Relaxed structures: MgYCuP2

In MgYCuP2, one Mg atom in 9 was replaced by Ag or In. All runs used one cell of 45 atoms, in which the atoms and the lattice relaxed.

Ag substituting for Mg in MgYCuP2 (P3m1), 1 in 9, relaxed in r2SCAN:
{"group": "R3m", "cell": {"a": 12.01, "c": 20.53}, "sites": [["Ag", "3a", 0, 0, 0.6459], ["Cu", "9b", 0.11, 0.2199, 0.5484], ["Cu", "9b", 0.1106, 0.5553, 0.8832], ["Cu", "9b", 0.111, 0.2221, 0.8816], ["Mg", "3a", 0, 0, 0.3114], ["Mg", "3a", 0, 0, 0.9782], ["Mg", "18c", 0.0019, 0.3338, 0.6447], ["P", "3a", 0, 0, 0.1903], ["P", "3a", 0, 0, 0.522], ["P", "3a", 0, 0, 0.8567], ["P", "9b", 0.108, 0.554, 0.3622], ["P", "9b", 0.1104, 0.5552, 0.0263], ["P", "9b", 0.1111, 0.2222, 0.0279], ["P", "18c", 0.0003, 0.3342, 0.1902], ["Y", "9b", 0.2199, 0.1099, 0.7746], ["Y", "9b", 0.2211, 0.1106, 0.4438], ["Y", "9b", 0.2219, 0.4438, 0.7773]]}

Ag substituting for Mg in MgYCuP2 (P3m1), 1 in 9, relaxed in PBEsol:
{"group": "R3m", "cell": {"a": 11.923, "c": 20.152}, "sites": [["Ag", "3a", 0, 0, 0.9801], ["Cu", "9b", 0.1101, 0.2202, 0.8847], ["Cu", "9b", 0.1108, 0.5554, 0.2179], ["Cu", "9b", 0.1111, 0.2221, 0.217], ["Mg", "3a", 0, 0, 0.3114], ["Mg", "3a", 0, 0, 0.6444], ["Mg", "18c", 0.0014, 0.3339, 0.9778], ["P", "3a", 0, 0, 0.1888], ["P", "3a", 0, 0, 0.5218], ["P", "3a", 0, 0, 0.8556], ["P", "9b", 0.1092, 0.5546, 0.6941], ["P", "9b", 0.1106, 0.5553, 0.3594], ["P", "9b", 0.1109, 0.5555, 0.0274], ["P", "18c", 0.0002, 0.3343, 0.522], ["Y", "9b", 0.2198, 0.1099, 0.108], ["Y", "9b", 0.2206, 0.1103, 0.7774], ["Y", "9b", 0.2216, 0.4432, 0.1103]]}

Ag substituting for Mg in MgYCuP2 (P3m1), 1 in 9, relaxed in HSE06:
{"group": "R3m", "cell": {"a": 12.075, "c": 20.27}, "sites": [["Ag", "3a", 0, 0, 0.6461], ["Cu", "9b", 0.1099, 0.2197, 0.552], ["Cu", "9b", 0.1105, 0.5552, 0.8868], ["Cu", "9b", 0.1111, 0.2222, 0.8859], ["Mg", "3a", 0, 0, 0.3109], ["Mg", "3a", 0, 0, 0.9779], ["Mg", "18c", 0.0017, 0.3335, 0.6442], ["P", "3a", 0, 0, 0.1882], ["P", "3a", 0, 0, 0.5202], ["P", "3a", 0, 0, 0.855], ["P", "9b", 0.1077, 0.5538, 0.3609], ["P", "9b", 0.1104, 0.5552, 0.0249], ["P", "9b", 0.111, 0.5555, 0.6929], ["P", "18c", 0.0002, 0.3342, 0.1881], ["Y", "9b", 0.2196, 0.1098, 0.7747], ["Y", "9b", 0.2212, 0.1106, 0.4437], ["Y", "9b", 0.2218, 0.4437, 0.7773]]}

In substituting for Mg in MgYCuP2 (P3m1), 1 in 9, relaxed in r2SCAN:
{"group": "R3m", "cell": {"a": 12.026, "c": 20.708}, "sites": [["Cu", "9b", 0.109, 0.5545, 0.5422], ["Cu", "9b", 0.1106, 0.5553, 0.2143], ["Cu", "9b", 0.111, 0.2221, 0.2138], ["In", "3a", 0, 0, 0.9784], ["Mg", "3a", 0, 0, 0.3114], ["Mg", "3a", 0, 0, 0.6462], ["Mg", "18c", 0.0018, 0.334, 0.3114], ["P", "3a", 0, 0, 0.1902], ["P", "3a", 0, 0, 0.525], ["P", "3a", 0, 0, 0.8564], ["P", "9b", 0.1093, 0.5546, 0.6957], ["P", "9b", 0.1105, 0.5553, 0.3619], ["P", "9b", 0.1106, 0.2212, 0.3617], ["P", "18c", 0, 0.3329, 0.5238], ["Y", "9b", 0.2201, 0.11, 0.4456], ["Y", "9b", 0.2212, 0.4424, 0.4432], ["Y", "9b", 0.222, 0.4441, 0.7786]]}

In substituting for Mg in MgYCuP2 (P3m1), 1 in 9, relaxed in PBEsol:
{"group": "R3m", "cell": {"a": 11.933, "c": 20.399}, "sites": [["Cu", "9b", 0.1091, 0.5545, 0.5436], ["Cu", "9b", 0.1107, 0.5553, 0.2158], ["Cu", "9b", 0.111, 0.2221, 0.2155], ["In", "3a", 0, 0, 0.9783], ["Mg", "3a", 0, 0, 0.3111], ["Mg", "3a", 0, 0, 0.6459], ["Mg", "18c", 0.0015, 0.3338, 0.3111], ["P", "3a", 0, 0, 0.1892], ["P", "3a", 0, 0, 0.524], ["P", "3a", 0, 0, 0.8552], ["P", "9b", 0.109, 0.5545, 0.696], ["P", "9b", 0.1105, 0.5552, 0.3618], ["P", "9b", 0.1106, 0.2212, 0.3616], ["P", "18c", 0, 0.3328, 0.5226], ["Y", "9b", 0.2202, 0.1101, 0.4454], ["Y", "9b", 0.2212, 0.4424, 0.443], ["Y", "9b", 0.2221, 0.4442, 0.7784]]}

In substituting for Mg in MgYCuP2 (P3m1), 1 in 9, relaxed in HSE06:
{"group": "R3m", "cell": {"a": 12.072, "c": 20.544}, "sites": [["Cu", "9b", 0.1088, 0.5544, 0.2113], ["Cu", "9b", 0.1107, 0.5553, 0.8837], ["Cu", "9b", 0.111, 0.2219, 0.8824], ["In", "3a", 0, 0, 0.6448], ["Mg", "3a", 0, 0, 0.3124], ["Mg", "3a", 0, 0, 0.9777], ["Mg", "18c", 0.0019, 0.3339, 0.9777], ["P", "3a", 0, 0, 0.1902], ["P", "3a", 0, 0, 0.5217], ["P", "3a", 0, 0, 0.8554], ["P", "9b", 0.1094, 0.5547, 0.3616], ["P", "9b", 0.1105, 0.5553, 0.0281], ["P", "9b", 0.1106, 0.2212, 0.028], ["P", "18c", 0.0006, 0.3339, 0.8558], ["Y", "9b", 0.22, 0.11, 0.1121], ["Y", "9b", 0.2209, 0.4419, 0.1099], ["Y", "9b", 0.222, 0.444, 0.4449]]}
